K2CdH2Br2 (P4/mmm)

This crystal was derived from K2CaH2Br2 (P4/mmm; itself a randomly generated crystal) by replacing Ca by Cd.

Structure relaxed by r2SCAN+D3(BJ) in the program VASP. Also run on that structure: the hybrid HSE03 (VASP). Relaxed separately: PBE+D3(BJ) (GPAW).

Computing times, on virtual CPUs of a shared server
Method | k-points | One run
r2SCAN+D3(BJ) (VASP) | 6×6×3 | not given
r2SCAN+D3(BJ) (GPAW) | 6×6×3 | 81 s on 4 CPUs
PBE+D3(BJ) (GPAW) | 6×6×3 | 47 s on 2 CPUs
rSCAN (Quantum ESPRESSO) | 6×6×3 | not given
HSE03 (VASP) | 3×3×2 | not given
One run is the wall time to compute the 7-atom cell from scratch, at fixed geometry with those k-points, plus any analysis of its bands, orbitals and charges, which differs between methods.

A machine-learned potential finds that this structure, once disturbed, distorts and gains at least 66 meV per atom. The formation energy's elemental references include the Br2 molecule.

Band gap (eV): r2SCAN+D3(BJ) gives 0.85, HSE03 gives 1.16, PBE+D3(BJ) gives 0.40
Formation energy (eV/atom): r2SCAN+D3(BJ) gives −0.995, PBE+D3(BJ) gives −0.884
Volume per atom (Å³): r2SCAN+D3(BJ) gives 25.05, PBE+D3(BJ) gives 24.74
Harmonic-mean electron mass (m_e): r2SCAN+D3(BJ) gives 0.487, PBE+D3(BJ) gives 0.448
Harmonic-mean hole mass (m_e): r2SCAN+D3(BJ) gives 0.50, PBE+D3(BJ) gives 0.48

In r2SCAN+D3(BJ) the gap is indirect; the valence edge is mainly H s and Cd d; the conduction edge is mainly Cd s and Br p.

At 0 K, the machine-learned potential MACE-MPA-0+D3(BJ) finds it unstable against strain.

The crystal is tetragonal (P4/mmm). Its primitive cell in extended XYZ format, in Å:
7
Lattice="4.2872 0 0 0 4.2872 0 0 0 9.5419" pbc="T T T"
H 2.144 0 4.771
H 0 2.144 4.771
K 2.144 2.144 2.708
K 2.144 2.144 6.834
Cd 0 0 4.771
Br 0 0 1.921
Br 0 0 7.62

K has 4 Br at 3.13 and 4 H at 2.97 Å; Cd has 2 Br at 2.85 and 4 H at 2.14 Å.